Relaxed crystal structures

Co2FeSi (F-43m), relaxed in r2SCAN:
{"group": "F-43m", "cell": {"a": 5.582}, "sites": [["Si", "4a", 0, 0, 0], ["Co", "4b", 0.5, 0.5, 0.5], ["Co", "4c", 0.25, 0.25, 0.25], ["Fe", "4d", 0.75, 0.75, 0.75]]}

Co2FeSi (Cmcm), relaxed in r2SCAN:
{"group": "Cmcm", "cell": {"a": 5.567, "b": 7.984, "c": 3.966}, "sites": [["Si", "4c", 0, 0.3671, 0.25], ["Fe", "4c", 0, 0.8727, 0.25], ["Co", "8g", 0.2543, 0.1218, 0.25]]}

Co2FeSi (Cmcm), no spin, relaxed in r2SCAN:
{"group": "Cmcm", "cell": {"a": 4.854, "b": 8.598, "c": 3.899}, "sites": [["Si", "4c", 0, 0.337, 0.25], ["Fe", "4c", 0, 0.8303, 0.25], ["Co", "8g", 0.2477, 0.0842, 0.25]]}
